Relaxed structures: Ni3B

Films of Ni3B were cut with (100) or (110) faces. Each has the bulk's composition, and bare surfaces. The in-plane lattice was held at the bulk's, and all atoms relaxed.

Ni3B (I-4), relaxed in PBEsol:
{"group": "I-4", "cell": {"a": 8.342, "c": 4.136}, "sites": [["B", "8g", 0.0271, 0.2106, 0.7615], ["Ni", "8g", 0.0187, 0.1395, 0.2609], ["Ni", "8g", 0.0885, 0.6038, 0.4946], ["Ni", "8g", 0.1852, 0.7132, 0.9806]]}

Ni3B (I-4), relaxed in r2SCAN+rVV10:
{"group": "I-4", "cell": {"a": 8.333, "c": 4.136}, "sites": [["B", "8g", 0.0264, 0.2108, 0.2609], ["Ni", "8g", 0.0181, 0.1397, 0.7603], ["Ni", "8g", 0.0886, 0.6034, 0.9944], ["Ni", "8g", 0.1857, 0.7129, 0.4799]]}

The (100) surface of Ni3B (I-4), 8.3 Å film, relaxed in r2SCAN:
32
Lattice="8.355 0 0 0 4.1475 0 0 0 21.0275" pbc="T T F"
Ni 7.259 1.011 6.71
B 6.644 2.931 6.895
Ni 3.478 0.026 7.143
Ni 4.839 2.075 7.224
Ni 0.144 3.154 7.496
Ni 2.363 2.106 7.768
B 0.351 1.114 8.037
Ni 5.696 4.095 8.122
B 3.881 3.141 8.735
Ni 6.806 2.029 8.799
Ni 1.802 0.05 8.896
Ni 3.984 1.125 9.356
Ni 7.63 0.003 9.638
Ni 0.877 2.084 9.748
B 5.931 0.986 10.291
Ni 5.337 3.103 10.359
B 2.424 0.986 10.736
Ni 3.018 3.103 10.668
Ni 7.478 2.084 11.28
Ni 0.725 0.003 11.39
Ni 4.371 1.125 11.671
Ni 6.553 0.05 12.132
Ni 1.549 2.029 12.228
B 4.474 3.141 12.293
Ni 2.659 4.095 12.906
B 8.004 1.114 12.99
Ni 5.992 2.106 13.259
Ni 8.211 3.154 13.531
Ni 3.516 2.075 13.804
Ni 4.877 0.026 13.885
B 1.711 2.931 14.132
Ni 1.096 1.011 14.317

The (100) surface of Ni3B (I-4), 8.3 Å film, relaxed in PBEsol:
32
Lattice="8.3424 0 0 0 4.136 0 0 0 21.0275" pbc="T T F"
Ni 7.244 1 6.714
B 6.64 2.933 6.909
Ni 3.47 0.025 7.148
Ni 4.835 2.071 7.233
Ni 0.161 3.149 7.488
Ni 2.357 2.094 7.769
B 0.351 1.114 8.043
Ni 5.681 4.093 8.137
B 3.87 3.133 8.743
Ni 6.806 2.029 8.796
Ni 1.802 0.045 8.906
Ni 3.97 1.122 9.36
Ni 7.627 0.003 9.63
Ni 0.88 2.079 9.753
B 5.923 0.978 10.281
Ni 5.329 3.086 10.354
B 2.42 0.978 10.747
Ni 3.013 3.086 10.674
Ni 7.462 2.079 11.275
Ni 0.716 0.003 11.397
Ni 4.373 1.122 11.668
Ni 6.54 0.045 12.122
Ni 1.536 2.029 12.231
B 4.472 3.133 12.284
Ni 2.662 4.093 12.891
B 7.991 1.114 12.985
Ni 5.986 2.094 13.258
Ni 8.181 3.149 13.539
Ni 3.507 2.071 13.795
Ni 4.873 0.025 13.88
B 1.703 2.933 14.119
Ni 1.098 1 14.313

The (100) surface of Ni3B (I-4), 8.3 Å film, relaxed in r2SCAN+rVV10:
32
Lattice="8.3328 0 0 0 4.1368 0 0 0 21.0275" pbc="T T F"
Ni 7.237 1.007 6.712
B 6.626 2.929 6.893
Ni 3.465 0.026 7.145
Ni 4.825 2.069 7.23
Ni 0.148 3.149 7.499
Ni 2.354 2.097 7.771
B 0.351 1.111 8.039
Ni 5.681 4.087 8.129
B 3.867 3.134 8.74
Ni 6.791 2.025 8.799
Ni 1.798 0.047 8.904
Ni 3.972 1.121 9.358
Ni 7.613 0.001 9.638
Ni 0.875 2.079 9.751
B 5.915 0.983 10.287
Ni 5.323 3.092 10.355
B 2.418 0.983 10.74
Ni 3.009 3.092 10.672
Ni 7.458 2.079 11.276
Ni 0.72 0.001 11.389
Ni 4.361 1.121 11.669
Ni 6.534 0.047 12.123
Ni 1.541 2.025 12.229
B 4.466 3.134 12.287
Ni 2.652 4.087 12.899
B 7.981 1.111 12.989
Ni 5.979 2.097 13.257
Ni 8.185 3.149 13.529
Ni 3.508 2.069 13.797
Ni 4.867 0.026 13.882
B 1.707 2.929 14.135
Ni 1.095 1.007 14.316

The (110) surface of Ni3B (I-4), 11.8 Å film, relaxed in r2SCAN:
32
Lattice="4.1475 0 0 -2.0737 5.9079 0 0 0 23.5985" pbc="T T F"
Ni 2.125 2.954 6.594
Ni 1.107 0.715 6.866
Ni 1.107 5.193 6.866
B 3.131 1.273 7.111
B -1.017 4.635 7.111
Ni 0.034 2.954 7.618
Ni -0.131 0.594 8.875
Ni 2.027 1.824 8.862
Ni 2.027 4.085 8.862
Ni -0.131 5.314 8.875
Ni 0.018 2.954 9.94
B 3.103 1.261 10.561
B -1.044 4.647 10.561
Ni 1.023 0.841 10.974
Ni 1.023 5.068 10.974
Ni 2.187 2.954 11.22
Ni 0.113 2.954 12.378
Ni 3.097 0.84 12.625
Ni -1.05 5.067 12.625
B 1.029 1.26 13.038
B 1.029 4.647 13.037
Ni 2.092 2.954 13.659
Ni 1.943 0.594 14.724
Ni -0.047 1.823 14.737
Ni -0.047 4.084 14.737
Ni 1.943 5.314 14.723
Ni 2.108 2.954 15.981
B 1.057 1.273 16.488
B 1.057 4.635 16.488
Ni 3.181 0.715 16.732
Ni -0.967 5.193 16.732
Ni 0.051 2.954 17.005

The (110) surface of Ni3B (I-4), 11.8 Å film, relaxed in PBEsol:
32
Lattice="4.136 0 0 -2.068 5.899 0 0 0 23.5985" pbc="T T F"
Ni 2.121 2.95 6.597
Ni 1.103 0.718 6.869
Ni 1.103 5.183 6.869
B 3.123 1.271 7.125
B -1.013 4.63 7.125
Ni 0.038 2.95 7.625
Ni -0.128 0.593 8.879
Ni 2.021 1.821 8.866
Ni 2.021 4.079 8.866
Ni -0.128 5.308 8.879
Ni 0.018 2.95 9.944
B 3.093 1.258 10.563
B -1.043 4.643 10.563
Ni 1.02 0.839 10.975
Ni 1.02 5.06 10.975
Ni 2.177 2.95 11.221
Ni 0.109 2.949 12.377
Ni 3.088 0.839 12.624
Ni -1.048 5.06 12.624
B 1.025 1.256 13.036
B 1.025 4.641 13.035
Ni 2.086 2.949 13.655
Ni 1.94 0.591 14.719
Ni -0.047 1.82 14.733
Ni -0.047 4.078 14.732
Ni 1.94 5.306 14.719
Ni 2.106 2.948 15.974
B 1.055 1.269 16.473
B 1.055 4.628 16.473
Ni 3.171 0.716 16.73
Ni -0.965 5.181 16.73
Ni 0.053 2.949 17.001

The (110) surface of Ni3B (I-4), 11.8 Å film, relaxed in r2SCAN+rVV10:
32
Lattice="4.1368 0 0 -2.0684 5.8922 0 0 0 23.5985" pbc="T T F"
Ni 2.118 2.946 6.599
Ni 1.103 0.716 6.875
Ni 1.103 5.177 6.875
B 3.125 1.27 7.116
B -1.012 4.622 7.116
Ni 0.034 2.946 7.63
Ni -0.129 0.592 8.881
Ni 2.021 1.819 8.868
Ni 2.021 4.073 8.868
Ni -0.129 5.301 8.881
Ni 0.019 2.946 9.944
B 3.095 1.256 10.564
B -1.042 4.636 10.564
Ni 1.02 0.838 10.975
Ni 1.02 5.054 10.975
Ni 2.179 2.946 11.223
Ni 0.11 2.946 12.376
Ni 3.089 0.838 12.624
Ni -1.048 5.054 12.624
B 1.026 1.256 13.034
B 1.026 4.636 13.034
Ni 2.087 2.946 13.654
Ni 1.94 0.592 14.717
Ni -0.047 1.819 14.731
Ni -0.047 4.073 14.731
Ni 1.94 5.301 14.717
Ni 2.103 2.946 15.968
B 1.056 1.27 16.483
B 1.056 4.622 16.483
Ni 3.171 0.716 16.724
Ni -0.966 5.177 16.724
Ni 0.05 2.946 16.999
